Relaxed structures from a DFT study of O2 on Se's site in free-standing monolayer InSe

They can include metastable forms and reference structures, such as a clean host or a free molecule. Learned potentials proposed many of the starting structures, and made any amorphous part.

A slab (In72O2Se71, charge -2), relaxed in HSE06:
145
Lattice="24.2335 0 0 -12.1167 20.9868 0 0 0 21" pbc="T T F"
Se 0.002 2.349 7.666
Se 4.099 2.305 7.679
Se 20.139 2.306 7.684
Se 8.08 2.34 7.848
Se 12.118 2.336 7.849
Se 16.156 2.34 7.849
Se -2.003 5.834 7.815
Se 2.006 5.832 7.818
Se 10.096 5.831 7.847
Se 14.14 5.831 7.847
Se 0.002 9.346 7.786
Se -6.056 12.818 7.85
Se 10.098 12.825 7.846
Se 14.138 12.825 7.845
Se -8.079 16.321 7.831
Se -4.033 16.311 7.835
Se 0.001 16.314 7.842
Se 4.035 16.312 7.836
Se 8.081 16.322 7.833
Se 12.118 16.329 7.826
Se -10.087 19.826 7.781
Se -6.045 19.808 7.812
Se -2.013 19.816 7.83
Se 2.015 19.816 7.831
Se 6.047 19.809 7.813
Se 10.088 19.826 7.781
Se 6.039 5.832 7.871
Se 18.196 5.831 7.871
Se -4.024 9.309 7.887
Se 4.026 9.308 7.89
Se 8.072 9.326 7.853
Se 12.118 9.328 7.853
Se 16.164 9.325 7.852
Se -2.019 12.811 7.861
Se 2.021 12.811 7.862
Se 6.058 12.818 7.851
In 4.038 0.047 9.032
In 20.197 0.046 9.034
In 0 0.086 8.992
In 2.043 3.441 9.038
In 22.199 3.445 9.035
In 8.073 -0.002 9.075
In 16.162 -0.001 9.077
In 5.999 3.47 9.081
In 10.091 3.497 9.103
In 14.146 3.497 9.103
In 18.237 3.469 9.084
In 3.97 6.949 9.141
In -3.969 6.95 9.138
In 8.059 6.984 9.103
In 12.118 6.988 9.099
In 16.177 6.984 9.102
In -6.036 10.48 9.111
In -1.971 10.457 9.124
In 1.974 10.457 9.126
In 6.038 10.48 9.113
In 10.089 10.491 9.1
In 14.147 10.49 9.099
In -8.071 13.997 9.093
In -4.03 13.981 9.101
In 0.001 13.976 9.105
In 4.032 13.981 9.103
In 8.073 13.997 9.094
In 12.118 14.007 9.088
In -10.098 17.53 9.066
In -6.055 17.493 9.076
In -2.018 17.485 9.087
In 2.021 17.485 9.088
In 6.056 17.494 9.077
In 10.1 17.531 9.067
In 0.001 20.985 9.088
In 0.002 6.999 9.176
O 0.006 4.664 11.126
In 4.01 0.083 11.843
In 20.224 0.081 11.844
In 0.002 0.228 11.796
In -1.641 3.506 11.805
In 1.648 3.504 11.806
In 8.058 0.006 11.873
In 12.118 0 11.887
In 16.177 0.006 11.875
In 5.912 3.47 11.893
In 10.069 3.494 11.9
In 14.166 3.493 11.9
In 18.324 3.469 11.895
In -3.96 6.928 11.947
In 3.961 6.929 11.949
In 8.062 6.979 11.897
In 12.118 6.985 11.898
In 16.175 6.978 11.897
In -1.945 10.42 11.933
In 1.949 10.421 11.934
In -6.034 10.482 11.907
In 6.036 10.484 11.908
In 10.088 10.495 11.898
In 14.147 10.494 11.897
In -8.078 14.016 11.891
In -4.028 13.982 11.898
In 0.001 13.975 11.904
In 4.03 13.983 11.9
In 8.08 14.017 11.893
In 12.117 14.02 11.885
In -6.066 17.509 11.872
In -2.022 17.491 11.887
In 2.024 17.491 11.888
In 6.067 17.51 11.874
In -10.119 17.574 11.864
In 10.121 17.576 11.865
In 0.003 6.656 11.954
O 0.004 2.209 12.403
Se 3.89 2.342 13.13
Se 8.021 2.337 13.111
Se 12.117 2.332 13.137
Se 16.212 2.337 13.112
Se 20.343 2.339 13.133
Se 6.067 5.806 13.139
Se 18.169 5.806 13.14
Se -4.033 9.315 13.148
Se 8.078 9.323 13.15
Se 12.118 9.329 13.142
Se 16.158 9.323 13.148
Se -6.067 12.837 13.145
Se -2.02 12.813 13.144
Se 2.022 12.813 13.144
Se 6.069 12.838 13.147
Se 10.103 12.84 13.139
Se 14.133 12.839 13.138
Se -4.049 16.332 13.133
Se 0.001 16.329 13.139
Se 4.051 16.332 13.135
Se -8.104 16.365 13.117
Se 8.107 16.366 13.118
Se 12.118 16.36 13.12
Se -6.091 19.841 13.103
Se -2.029 19.828 13.132
Se 2.029 19.828 13.133
Se 6.091 19.84 13.105
Se -10.145 19.918 13.075
Se 10.149 19.919 13.076
Se 10.099 5.827 13.153
Se 14.137 5.827 13.151
Se 0.002 9.265 13.217
Se 4.036 9.316 13.15
Se -2.102 5.761 13.331
Se 2.106 5.76 13.334

A slab (In72O2Se71, charge +2), relaxed in rev-vdW-DF2:
145
Lattice="24.2958 0 0 -12.1479 21.0408 0 0 0 21" pbc="T T F"
Se -0.032 2.12 7.535
Se 19.985 2.177 7.627
Se 18.177 5.912 7.715
Se 5.998 19.788 7.727
Se 16.084 2.317 7.751
Se 2.019 5.972 7.832
Se 10.192 19.793 7.825
Se 12.066 2.342 7.899
Se 14.135 5.851 7.879
Se -1.995 6.011 7.872
Se -4.053 9.394 7.872
Se -0.012 9.415 7.874
Se 12.135 9.351 7.929
Se 16.183 9.38 7.893
Se 6.067 12.841 7.931
Se 10.122 12.842 7.938
Se -6.088 12.882 7.921
Se -2.044 12.889 7.915
Se 2.015 12.87 7.916
Se 14.171 12.857 7.935
Se 4.02 16.337 7.881
Se 8.1 16.334 7.904
Se 12.16 16.327 7.927
Se -4.083 16.392 7.933
Se -0.035 16.372 7.906
Se -2.089 19.888 7.931
Se 1.963 19.856 7.852
Se 7.996 2.35 7.976
In 22.133 3.472 8.011
Se 10.088 5.842 7.951
Se 6.055 5.852 7.959
Se 4.039 9.336 7.986
Se 8.089 9.345 7.955
Se -8.116 16.379 7.964
Se -10.172 19.868 7.974
Se -6.132 19.909 7.952
Se 3.864 2.395 8.277
In 1.631 3.639 8.9
In 18.068 3.573 8.958
In 8.059 20.842 8.992
In 14.115 3.5 9.144
In 16.164 7.031 9.135
In 20.118 7.061 9.114
In 6.045 17.503 9.146
In 4.022 21.018 9.067
In 12.114 -0.002 9.183
In 10.068 3.504 9.236
In 12.129 7.016 9.213
In 0.103 7.157 9.239
In 10.121 10.513 9.24
In 14.159 10.521 9.219
In 18.204 10.545 9.191
In -2.037 10.562 9.196
In 2.013 10.56 9.224
In -0.011 14.046 9.21
In 4.045 14.024 9.213
In 8.094 14.003 9.222
In 12.145 13.995 9.237
In 16.186 14.026 9.238
In -4.068 14.052 9.218
In -2.047 17.545 9.217
In 2.004 17.53 9.174
In 10.127 17.472 9.196
In -6.091 17.555 9.244
In 8.054 0.005 9.257
In 6.058 3.576 9.321
In 4.069 7.014 9.278
In 8.094 7.026 9.26
In 6.081 10.527 9.251
In 14.146 17.503 9.254
In -8.154 20.957 9.311
In 12.086 20.988 9.267
O 0.635 3.818 10.757
In 18.284 3.577 11.737
In 8.162 20.92 11.773
In 16.237 0.001 11.874
In -1.27 3.451 11.902
In -4.029 6.976 11.906
In 12.167 0.004 11.989
In 10.138 3.5 12.049
In 14.231 3.498 11.955
In 12.169 7.007 12.021
In 16.232 7 11.953
In 0.138 7.103 12.028
In -6.049 10.5 12.002
In -2 10.531 12.003
In 14.185 10.505 12.028
In 2.037 10.562 12.035
In -4.044 14.029 12.024
In 0.01 14.046 12.02
In 4.069 14.049 12.021
In 8.11 14.026 12.032
In 12.156 14.003 12.046
In 16.202 14.013 12.047
In -2.018 17.54 12.026
In 2.039 17.548 11.982
In 10.163 17.532 12.009
In 6.091 17.554 11.96
In 0.037 0.136 12.116
In 6.123 3.564 12.107
In 4.077 6.973 12.096
In 8.12 7.024 12.073
In 6.091 10.525 12.059
In 10.138 10.515 12.05
In -6.062 17.528 12.057
In 14.15 17.525 12.066
In -8.086 20.914 12.09
In -4.048 21.036 12.066
Se 20.654 2.426 12.527
In 1.814 3.402 12.517
O 0.1 2.166 12.879
Se 16.374 2.351 13.136
Se -1.886 5.729 13.053
Se 18.294 5.779 13.205
Se 2.093 19.911 13.235
Se 6.143 19.948 13.186
Se 10.128 19.935 13.25
Se 4.014 2.288 13.282
Se 12.216 2.342 13.28
Se 10.153 5.838 13.333
Se 14.232 5.823 13.258
Se -3.999 9.267 13.25
Se 4.036 9.338 13.319
Se 12.17 9.334 13.327
Se 16.234 9.307 13.279
Se 0.016 9.389 13.344
Se -6.053 12.826 13.313
Se 14.184 12.836 13.335
Se -2.014 12.853 13.304
Se 2.041 12.89 13.32
Se 6.077 12.873 13.33
Se 10.125 12.856 13.337
Se -8.103 16.368 13.334
Se -4.034 16.359 13.329
Se 0.025 16.388 13.301
Se 4.079 16.409 13.277
Se 8.107 16.404 13.274
Se 12.137 16.351 13.344
Se -1.993 19.884 13.314
Se 8.106 2.331 13.375
Se 6.095 5.868 13.42
Se 8.111 9.357 13.356
Se -10.173 19.894 13.382
Se -6.049 19.852 13.4
Se 2.014 5.856 13.465

A slab (In72O2Se71, charge +1, net moment 1 μB), relaxed in rev-vdW-DF2:
145
Lattice="24.2958 0 0 -12.1479 21.0408 0 0 0 21" pbc="T T F"
Se -0.091 2.237 7.518
Se 2.068 6.025 7.539
Se 4.09 2.308 7.827
Se 20.223 2.309 7.844
Se -10.122 19.842 7.836
Se 8.093 2.34 7.909
Se 12.143 2.339 7.922
Se 16.184 2.329 7.908
Se -1.967 5.832 7.927
Se 10.127 5.84 7.93
Se 14.169 5.835 7.924
Se 18.22 5.829 7.945
Se 6.072 5.853 7.919
Se 4.061 9.346 7.939
Se 8.109 9.349 7.938
Se 12.155 9.342 7.933
Se 16.192 9.347 7.929
Se 0.017 9.362 7.901
Se 14.178 12.849 7.925
Se -6.076 12.86 7.924
Se -2.022 12.875 7.909
Se 2.026 12.871 7.889
Se 6.078 12.856 7.946
Se 10.131 12.85 7.944
Se 12.151 16.349 7.908
Se -8.1 16.357 7.91
Se -4.049 16.365 7.9
Se -0.004 16.369 7.906
Se 4.043 16.363 7.918
Se 8.104 16.362 7.928
Se -6.066 19.863 7.873
Se -2.026 19.872 7.904
Se 2.014 19.871 7.903
Se 6.053 19.855 7.864
Se 10.124 19.852 7.863
Se -4.044 9.354 7.961
In 1.918 3.593 8.556
In -1.946 3.408 9.035
In 0.015 0.049 9.069
In 0.142 6.965 9.126
In -8.113 21.009 9.134
In 8.086 21.012 9.139
In 6.063 3.51 9.18
In 10.117 3.499 9.214
In 14.168 3.496 9.215
In 18.231 3.46 9.18
In -4.019 6.986 9.166
In 3.983 6.965 9.162
In 8.102 7.008 9.213
In 12.149 7.005 9.224
In 16.181 7.01 9.211
In -1.985 10.54 9.181
In 2.032 10.544 9.188
In 6.08 10.512 9.219
In 10.136 10.511 9.226
In 14.169 10.52 9.225
In 18.204 10.531 9.212
In -8.102 14.03 9.215
In -4.047 14.039 9.202
In 0.012 14.038 9.197
In 4.036 14.028 9.204
In 8.106 14.03 9.218
In 12.161 14.024 9.216
In -10.126 17.535 9.184
In -6.073 17.535 9.185
In -2.029 17.537 9.197
In 2.015 17.539 9.198
In 6.068 17.541 9.189
In 10.138 17.541 9.19
In -4.055 21.034 9.185
In -0.005 21.037 9.202
In 4.047 21.023 9.186
O 1.379 4.147 10.428
In -1.783 3.315 11.837
In 0.013 0.218 11.894
In 0.131 6.967 11.931
In -8.12 21.008 11.932
In 8.1 21.02 11.942
In 6.009 3.506 11.98
In 10.102 3.496 12.023
In 14.188 3.493 12.023
In 18.3 3.454 11.991
In -3.988 6.934 11.986
In 3.948 6.911 11.994
In 8.09 6.999 12.02
In 12.15 7.001 12.032
In 16.194 7.002 12.019
In -1.985 10.528 11.991
In 2.031 10.532 11.989
In 6.067 10.495 12.025
In 10.133 10.512 12.035
In 14.172 10.521 12.032
In 18.215 10.517 12.021
In -8.108 14.045 12.023
In -4.048 14.037 12.008
In 0.012 14.033 12.005
In 4.037 14.027 12.013
In 8.111 14.044 12.028
In 12.161 14.038 12.025
In -6.08 17.54 11.993
In -2.031 17.538 12.005
In 2.019 17.541 12.006
In 6.077 17.549 11.998
In -10.152 17.586 11.994
In 10.163 17.594 11.997
In -4.065 21.037 11.991
In -0.005 21.038 12.009
In 4.059 21.027 11.994
In 1.75 3.463 12.298
O -0.021 2.284 12.537
Se -1.896 5.686 13.096
Se 3.927 2.308 13.218
Se 20.405 2.32 13.198
Se 18.259 5.81 13.244
Se -4.012 9.3 13.218
Se 0.016 9.31 13.242
Se -10.195 19.977 13.228
Se 10.197 19.986 13.213
Se 8.034 2.336 13.278
Se 12.144 2.334 13.302
Se 16.248 2.327 13.28
Se 6.032 5.831 13.269
Se 10.113 5.833 13.312
Se 14.184 5.83 13.318
Se 4.024 9.287 13.25
Se 8.098 9.337 13.307
Se 12.156 9.341 13.324
Se 16.206 9.337 13.311
Se -6.07 12.86 13.298
Se -2.02 12.856 13.286
Se 2.023 12.852 13.31
Se 6.072 12.855 13.285
Se 10.133 12.862 13.305
Se 14.178 12.861 13.321
Se -8.124 16.407 13.283
Se -4.061 16.373 13.296
Se -0.005 16.368 13.296
Se 4.055 16.373 13.284
Se 8.127 16.411 13.273
Se 12.153 16.389 13.298
Se -6.108 19.887 13.272
Se -2.041 19.878 13.292
Se 2.03 19.878 13.295
Se 6.097 19.884 13.287
Se 1.976 5.837 13.482

A slab (In72O2Se71), relaxed in rev-vdW-DF2:
145
Lattice="24.2958 0 0 -12.1479 21.0408 0 0 0 21" pbc="T T F"
Se -0.107 2.253 7.527
Se 2.05 6.037 7.55
Se 4.087 2.314 7.82
Se 20.221 2.327 7.832
Se -10.129 19.849 7.84
Se 8.087 2.346 7.912
Se 12.14 2.345 7.924
Se 16.192 2.341 7.913
Se -1.987 5.844 7.871
Se 10.12 5.849 7.93
Se 14.175 5.845 7.93
Se 18.23 5.843 7.899
Se 6.066 5.861 7.914
Se -4.047 9.343 7.903
Se 12.149 9.35 7.938
Se 16.199 9.347 7.929
Se -0.002 9.365 7.884
Se 4.056 9.354 7.941
Se 8.102 9.357 7.924
Se -6.077 12.85 7.926
Se -2.029 12.863 7.906
Se 2.025 12.872 7.899
Se 6.076 12.86 7.925
Se 10.121 12.855 7.934
Se 14.171 12.851 7.931
Se -8.107 16.357 7.915
Se -4.053 16.363 7.905
Se -0.007 16.369 7.911
Se 4.043 16.363 7.91
Se 8.098 16.362 7.915
Se 12.142 16.352 7.905
Se -6.071 19.867 7.876
Se -2.03 19.875 7.906
Se 2.013 19.873 7.907
Se 6.052 19.859 7.872
Se 10.115 19.858 7.871
In 1.912 3.603 8.552
In -1.962 3.451 9.048
In 20.23 0.002 9.138
In 0.005 0.065 9.07
In 0.093 6.971 9.126
In -8.121 21.02 9.133
In 8.088 -0.001 9.185
In 12.141 0.001 9.202
In 6.053 3.522 9.178
In 10.113 3.509 9.213
In 14.174 3.504 9.214
In 18.243 3.498 9.179
In -4.017 6.994 9.173
In 3.973 6.972 9.162
In 8.093 7.023 9.212
In 12.15 7.01 9.223
In 16.214 7.004 9.209
In -6.061 10.506 9.211
In -2.017 10.515 9.184
In 2.007 10.532 9.186
In 6.077 10.524 9.219
In 10.122 10.519 9.225
In 14.178 10.515 9.224
In -4.048 14.026 9.202
In -0.002 14.027 9.196
In 4.043 14.028 9.204
In 8.095 14.032 9.218
In 12.147 14.026 9.216
In 16.197 14.022 9.215
In -6.077 17.535 9.186
In -2.032 17.536 9.197
In 2.02 17.536 9.198
In 6.068 17.538 9.19
In 10.124 17.542 9.19
In 14.158 17.538 9.183
In 4.048 21.036 9.186
O 1.41 4.146 10.432
In -1.799 3.355 11.844
In 20.242 0.008 11.943
In -0.001 0.243 11.893
In 0.084 6.968 11.928
In -8.128 21.02 11.933
In 8.078 0.002 11.99
In 12.141 0.002 12.008
In 16.207 -0.001 11.993
In 5.998 3.518 11.979
In 10.098 3.505 12.021
In 14.193 3.501 12.021
In 18.309 3.492 11.987
In -3.985 6.942 11.979
In 3.938 6.918 11.991
In 8.081 7.015 12.017
In 12.151 7.006 12.03
In 16.227 6.996 12.017
In -6.05 10.492 12.019
In -2.015 10.502 11.988
In 2.006 10.519 11.989
In 6.064 10.507 12.022
In 10.119 10.519 12.033
In 14.181 10.516 12.031
In -8.104 14.037 12.022
In -4.048 14.024 12.008
In -0.002 14.022 12.005
In 4.044 14.026 12.011
In 8.1 14.046 12.026
In 12.147 14.039 12.023
In -6.085 17.54 11.992
In -2.035 17.537 12.004
In 2.023 17.537 12.005
In 6.076 17.546 11.996
In 10.15 17.596 11.995
In 14.132 17.59 11.992
In 1.74 3.473 12.31
O -0.035 2.302 12.544
Se 3.924 2.314 13.225
Se 20.397 2.337 13.212
Se -1.912 5.696 13.156
Se 4.02 9.295 13.245
Se -10.205 19.986 13.221
Se 10.189 19.992 13.205
Se 8.028 2.343 13.273
Se 12.141 2.34 13.297
Se 16.254 2.339 13.274
Se 6.027 5.839 13.27
Se 10.107 5.842 13.308
Se 14.189 5.839 13.308
Se 18.269 5.822 13.286
Se -4.014 9.289 13.277
Se -0.002 9.31 13.256
Se 8.09 9.345 13.319
Se 12.15 9.348 13.316
Se 16.212 9.336 13.308
Se -6.072 12.849 13.295
Se -2.026 12.843 13.288
Se 2.021 12.851 13.298
Se 6.07 12.859 13.303
Se 10.123 12.867 13.313
Se 14.171 12.863 13.313
Se -8.131 16.408 13.277
Se -4.066 16.371 13.291
Se -0.007 16.367 13.29
Se 4.054 16.372 13.291
Se 8.122 16.411 13.284
Se 12.144 16.392 13.299
Se -6.114 19.891 13.267
Se -2.046 19.881 13.289
Se 2.028 19.88 13.29
Se 6.094 19.886 13.279
Se 1.96 5.853 13.473

A slab (In72O2Se71, charge -1, net moment 1 μB), relaxed in rev-vdW-DF2:
145
Lattice="24.2958 0 0 -12.1479 21.0408 0 0 0 21" pbc="T T F"
Se -0.031 2.323 7.584
Se 20.137 2.286 7.623
Se -2.03 5.861 7.674
Se 2.029 5.903 7.685
Se -0.008 9.446 7.697
Se 12.112 2.347 7.837
Se 16.159 2.338 7.795
Se 14.157 5.846 7.821
Se 18.209 5.841 7.773
Se 8.096 9.348 7.844
Se -4.053 9.362 7.784
Se 12.143 9.351 7.842
Se 16.192 9.354 7.816
Se -6.085 12.866 7.821
Se -2.041 12.886 7.801
Se 2.025 12.872 7.804
Se 6.073 12.854 7.828
Se 10.123 12.856 7.837
Se 14.169 12.86 7.835
Se -8.113 16.377 7.838
Se -4.07 16.385 7.822
Se -0.016 16.376 7.813
Se 4.037 16.361 7.807
Se 8.099 16.362 7.814
Se 12.148 16.366 7.821
Se 6.042 19.85 7.766
Se -10.131 19.88 7.8
Se -6.098 19.898 7.824
Se -2.051 19.886 7.83
Se 1.996 19.873 7.804
Se 10.119 19.869 7.766
Se 3.939 2.406 7.924
Se 8.052 2.355 7.857
Se 10.105 5.846 7.853
Se 6.049 5.854 7.874
Se 4.047 9.333 7.861
In 22.195 3.448 8.874
In 20.225 0.012 9.028
In -0.019 0.085 9.027
In -4.018 6.99 9.031
In -0.009 7.086 8.966
In 4.012 0.04 9.103
In 8.069 0.01 9.125
In 12.132 0.002 9.111
In 6.005 3.509 9.147
In 10.088 3.506 9.139
In 14.158 3.505 9.109
In 18.23 3.487 9.052
In 1.707 3.667 9.119
In 3.972 6.979 9.145
In 8.078 7.015 9.144
In 12.143 7.008 9.127
In 16.209 7.003 9.089
In -6.063 10.514 9.096
In -2.018 10.528 9.076
In 1.995 10.526 9.098
In 6.064 10.517 9.128
In 10.117 10.519 9.13
In 14.178 10.518 9.119
In -8.1 14.036 9.12
In -4.057 14.04 9.104
In -0.006 14.03 9.094
In 4.04 14.027 9.106
In 8.093 14.033 9.115
In 12.146 14.037 9.119
In -2.039 17.542 9.109
In 2.015 17.537 9.097
In 6.063 17.537 9.086
In -10.14 17.567 9.113
In -6.09 17.562 9.114
In 10.12 17.561 9.09
In 4.04 21.037 9.073
O 0.435 4.459 10.782
In -1.57 3.453 11.604
In 0.122 6.719 11.723
In 20.268 0.06 11.839
In 0.004 0.207 11.85
In -3.946 6.923 11.839
In 8.082 0.002 11.933
In 12.151 0 11.917
In 16.218 0.002 11.88
In 6.015 3.512 11.95
In 10.108 3.501 11.947
In 14.215 3.499 11.914
In 18.381 3.47 11.863
In 8.093 7.011 11.949
In 12.165 7.003 11.933
In 16.245 6.988 11.895
In -1.955 10.448 11.884
In -6.033 10.485 11.902
In 1.973 10.47 11.907
In 6.064 10.511 11.93
In 10.125 10.521 11.937
In 14.193 10.513 11.925
In -8.094 14.035 11.927
In -4.036 14.008 11.909
In 0.002 14.011 11.902
In 4.041 14.019 11.912
In 8.102 14.047 11.922
In 12.152 14.043 11.925
In -6.077 17.542 11.92
In -2.028 17.532 11.916
In 2.027 17.535 11.904
In -10.153 17.595 11.921
In 6.081 17.552 11.891
In 10.146 17.601 11.896
In -8.115 21.031 11.902
In 3.981 6.932 11.97
In 1.74 3.458 12.183
O -0.006 2.231 12.511
Se 16.285 2.346 13.145
Se 20.474 2.375 13.054
Se -1.93 5.693 13.068
Se 18.287 5.816 13.139
Se 0.01 9.216 13.125
Se -4.004 9.277 13.139
Se 10.164 19.968 13.13
Se 3.965 2.311 13.214
Se 8.065 2.335 13.229
Se 12.168 2.339 13.203
Se 6.072 5.845 13.241
Se 10.134 5.844 13.228
Se 14.208 5.839 13.2
Se 4.033 9.329 13.18
Se 12.161 9.35 13.214
Se 16.225 9.33 13.19
Se 8.1 9.357 13.229
Se -6.064 12.837 13.191
Se -2.015 12.815 13.17
Se 2.021 12.836 13.185
Se 6.076 12.866 13.205
Se 10.126 12.87 13.212
Se 14.176 12.859 13.21
Se -8.121 16.392 13.197
Se -4.052 16.354 13.199
Se 0.002 16.358 13.19
Se 4.058 16.371 13.185
Se 8.119 16.406 13.181
Se 12.139 16.388 13.204
Se -6.091 19.873 13.221
Se -2.026 19.872 13.206
Se 2.043 19.879 13.186
Se 6.109 19.896 13.153
Se -10.19 19.959 13.181
Se 2.023 5.853 13.416

A slab (In72O2Se71, charge -2), relaxed in rev-vdW-DF2:
145
Lattice="24.2958 0 0 -12.1479 21.0408 0 0 0 21" pbc="T T F"
Se 4.102 2.315 7.629
Se 20.192 2.315 7.629
Se 0 2.365 7.623
Se 0 9.366 7.718
Se -10.117 19.88 7.736
Se 10.116 19.88 7.736
Se 8.1 2.347 7.793
Se 12.148 2.343 7.796
Se 16.195 2.347 7.793
Se -2.003 5.848 7.755
Se 2.002 5.848 7.755
Se 6.049 5.847 7.815
Se 10.12 5.846 7.791
Se 14.175 5.846 7.791
Se 18.246 5.847 7.815
Se -4.036 9.328 7.83
Se 4.035 9.328 7.831
Se 8.092 9.351 7.795
Se 12.148 9.354 7.799
Se 16.203 9.351 7.795
Se -2.027 12.845 7.799
Se 2.026 12.845 7.8
Se -6.074 12.852 7.796
Se 6.073 12.852 7.796
Se 10.123 12.86 7.796
Se 14.172 12.86 7.795
Se -8.103 16.366 7.785
Se -4.046 16.356 7.782
Se 0 16.359 7.786
Se 4.046 16.355 7.782
Se 8.102 16.366 7.785
Se 12.148 16.373 7.781
Se -6.063 19.86 7.762
Se -2.02 19.869 7.778
Se 2.019 19.869 7.778
Se 6.062 19.86 7.762
In -0.001 0.098 8.981
In 4.047 0.053 9.014
In 20.247 0.053 9.014
In 2.038 3.464 9.035
In 22.256 3.463 9.035
In 8.092 0 9.058
In 12.148 -0.001 9.071
In 16.203 0 9.058
In 6.01 3.478 9.059
In 10.114 3.507 9.084
In 14.181 3.507 9.084
In 18.285 3.478 9.059
In -3.969 6.962 9.114
In 3.968 6.962 9.114
In 8.076 7.002 9.079
In 12.147 7.007 9.079
In 16.219 7.002 9.078
In -6.051 10.506 9.088
In -1.973 10.482 9.091
In 1.972 10.482 9.091
In 6.051 10.506 9.089
In 10.113 10.518 9.082
In 14.183 10.518 9.081
In -8.093 14.034 9.079
In -4.041 14.017 9.08
In 0 14.012 9.077
In 4.04 14.017 9.08
In 8.092 14.034 9.079
In 12.148 14.044 9.075
In -6.071 17.54 9.062
In -2.025 17.531 9.069
In 2.025 17.531 9.069
In 6.071 17.54 9.062
In -10.126 17.579 9.056
In 10.125 17.579 9.056
In -0.001 7.011 9.17
O 0 4.69 11.077
In 4.022 0.081 11.832
In 20.273 0.082 11.832
In 0 0.232 11.794
In -1.663 3.522 11.818
In 1.663 3.521 11.819
In 8.079 0.006 11.864
In 12.148 0.001 11.878
In 16.216 0.006 11.864
In 5.928 3.48 11.878
In 10.094 3.504 11.889
In 14.201 3.504 11.889
In 18.367 3.48 11.878
In -3.958 6.936 11.931
In 3.957 6.936 11.931
In 8.079 6.998 11.881
In 12.147 7.004 11.885
In 16.216 6.998 11.881
In -1.954 10.446 11.906
In 1.953 10.446 11.907
In -6.05 10.508 11.892
In 6.049 10.508 11.892
In 10.112 10.522 11.888
In 14.183 10.522 11.887
In -4.04 14.017 11.884
In 0 14.011 11.884
In 4.039 14.017 11.885
In -8.1 14.053 11.885
In 8.099 14.053 11.885
In 12.148 14.057 11.881
In -2.029 17.536 11.876
In 2.028 17.536 11.876
In -10.148 17.622 11.863
In -6.082 17.554 11.866
In 6.081 17.554 11.866
In 10.147 17.622 11.863
In 0 6.691 11.967
O 0 2.23 12.442
Se 8.04 2.345 13.136
Se 16.255 2.345 13.136
Se -8.126 16.408 13.148
Se 8.125 16.408 13.148
Se -6.107 19.893 13.131
Se 6.106 19.893 13.131
Se -10.172 19.976 13.106
Se 10.171 19.976 13.106
Se 3.902 2.348 13.158
Se 12.148 2.34 13.162
Se 20.393 2.348 13.158
Se 6.075 5.824 13.158
Se 10.121 5.845 13.175
Se 14.174 5.845 13.174
Se 18.22 5.824 13.157
Se -4.04 9.333 13.163
Se 0 9.287 13.232
Se 4.039 9.333 13.163
Se 8.095 9.346 13.172
Se 16.201 9.346 13.172
Se 12.148 9.353 13.166
Se -2.025 12.84 13.16
Se 2.024 12.84 13.16
Se -6.082 12.867 13.169
Se 6.081 12.867 13.17
Se 10.126 12.871 13.167
Se 14.169 12.871 13.167
Se -4.059 16.371 13.159
Se 0 16.368 13.161
Se 4.058 16.371 13.159
Se 12.148 16.402 13.154
Se -2.035 19.879 13.158
Se 2.034 19.879 13.158
Se -2.102 5.775 13.376
Se 2.101 5.775 13.377
